Relaxed structures from a DFT study of the Σ5 (310)[001] symmetric tilt grain boundary in bcc W

They can include metastable forms and reference structures, such as a clean host or a free molecule. Learned potentials proposed many of the starting structures, and made any amorphous part.

One form of the boundary (W26), relaxed in r2SCAN:
{"group": "C222_1", "cell": {"a": 3.169, "b": 10.021, "c": 26.677}, "sites": [["W", "4b", 0, 0.4466, 0.25], ["W", "8c", 0.0944, 0.1494, 0.6695], ["W", "8c", 0.0962, 0.4512, 0.6314], ["W", "8c", 0.0963, 0.05, 0.5564], ["W", "8c", 0.0968, 0.3502, 0.519], ["W", "8c", 0.0968, 0.2506, 0.4066], ["W", "8c", 0.1175, 0.1503, 0.2961]]}

The boundary's supercell (W130), relaxed in r2SCAN:
130
Lattice="7.9225 5.0106 0 -7.9225 5.0106 0 0 0 26.6772" pbc="T T T"
W 0.31 0.498 0.869
W -4.444 5.508 0.869
W -1.275 5.508 0.869
W 1.894 5.508 0.869
W 5.063 5.508 0.869
W -1.27 2.497 1.858
W 1.899 2.497 1.858
W -2.854 7.507 1.859
W 0.315 7.507 1.859
W 3.484 7.507 1.858
W -6.028 4.519 2.871
W -2.859 4.519 2.871
W 0.31 4.519 2.871
W 3.479 4.519 2.871
W 6.648 4.519 2.871
W 0.301 1.496 3.884
W -4.453 6.506 3.885
W -1.284 6.506 3.885
W 1.885 6.506 3.885
W 5.054 6.506 3.885
W -4.371 3.503 4.806
W -1.202 3.503 4.806
W 1.966 3.502 4.806
W 5.136 3.503 4.806
W 0.382 8.514 4.806
W -6.339 5.548 6.035
W -3.17 5.546 6.035
W -0.001 5.546 6.035
W 3.169 5.547 6.034
W 6.337 5.547 6.034
W -5.135 3.506 7.264
W -1.966 3.505 7.264
W 1.203 3.505 7.264
W 4.372 3.506 7.264
W -0.382 8.517 7.264
W -0.301 1.499 8.184
W -5.054 6.509 8.184
W -1.885 6.509 8.183
W 1.284 6.509 8.183
W 4.452 6.509 8.184
W -6.648 4.522 9.198
W -3.479 4.523 9.198
W -0.31 4.523 9.198
W 2.859 4.522 9.199
W 6.028 4.522 9.198
W -1.899 2.5 10.211
W 1.27 2.5 10.211
W -3.484 7.511 10.211
W -0.315 7.511 10.211
W 2.854 7.511 10.211
W -0.31 0.502 11.2
W -5.063 5.512 11.2
W -1.895 5.512 11.2
W 1.274 5.512 11.2
W 4.443 5.512 11.2
W -3.481 3.511 12.196
W -0.312 3.511 12.196
W 2.857 3.511 12.196
W -1.896 8.521 12.196
W 1.273 8.521 12.196
W -1.896 1.504 13.212
W 1.273 1.504 13.212
W -3.481 6.514 13.212
W -0.312 6.514 13.212
W 2.857 6.514 13.212
W -5.063 4.513 14.208
W -1.894 4.513 14.208
W 1.275 4.513 14.208
W 4.444 4.513 14.208
W -0.31 9.524 14.208
W -3.484 2.514 15.197
W -0.315 2.514 15.197
W 2.854 2.514 15.197
W -1.899 7.525 15.197
W 1.27 7.525 15.197
W -6.648 5.502 16.21
W -3.479 5.502 16.21
W -0.31 5.502 16.21
W 2.859 5.502 16.209
W 6.028 5.502 16.21
W -5.054 3.515 17.223
W -1.885 3.515 17.224
W 1.284 3.515 17.224
W 4.453 3.515 17.224
W -0.301 8.526 17.223
W -0.382 1.507 18.144
W -5.136 6.518 18.145
W -1.966 6.519 18.144
W 1.202 6.519 18.144
W 4.371 6.519 18.144
W -6.337 4.474 19.373
W -3.169 4.475 19.373
W 0.001 4.476 19.373
W 3.17 4.475 19.373
W 6.339 4.474 19.373
W 0.382 1.505 20.602
W -4.372 6.515 20.603
W -1.203 6.516 20.603
W 1.966 6.516 20.603
W 5.135 6.516 20.602
W -4.452 3.512 21.522
W -1.284 3.512 21.522
W 1.885 3.512 21.522
W 5.054 3.512 21.522
W 0.301 8.523 21.522
W -6.028 5.499 22.537
W -2.859 5.499 22.537
W 0.31 5.499 22.537
W 3.479 5.499 22.537
W 6.648 5.499 22.537
W -2.854 2.51 23.549
W 0.315 2.51 23.549
W 3.484 2.51 23.549
W -1.27 7.521 23.549
W 1.899 7.521 23.549
W -4.443 4.509 24.539
W -1.274 4.509 24.539
W 1.895 4.509 24.539
W 5.063 4.509 24.539
W 0.31 9.52 24.539
W -1.273 1.5 25.535
W 1.896 1.5 25.535
W -2.857 6.511 25.535
W 0.312 6.511 25.535
W 3.481 6.511 25.535
W -2.857 3.507 26.55
W 0.312 3.507 26.55
W 3.481 3.507 26.55
W -1.273 8.517 26.55
W 1.896 8.517 26.55

The cleaved cell (W26), relaxed in r2SCAN:
26
Lattice="3.169 0 0 1.5845 5.0106 0 0 0 39.6772" pbc="T T F"
W 1.307 0.444 7.356
W 1.307 3.566 8.162
W 2.89 1.526 9.14
W 2.891 4.512 10.175
W 1.306 2.5 11.161
W 2.887 0.505 12.165
W 2.882 3.515 13.166
W 1.303 1.51 14.171
W 4.472 4.52 15.173
W 2.883 2.52 16.16
W 1.297 0.495 17.172
W 1.301 3.519 18.191
W 2.817 1.51 19.106
W 3.174 4.482 20.34
W 3.538 1.511 21.565
W 1.88 3.522 22.49
W 1.881 0.498 23.506
W 3.467 2.522 24.515
W 1.878 4.519 25.507
W 1.877 1.511 26.503
W 3.464 3.512 27.512
W 0.295 0.497 28.516
W 1.877 2.507 29.499
W 3.459 4.532 30.535
W 3.459 1.566 31.517
W 1.877 3.451 32.322
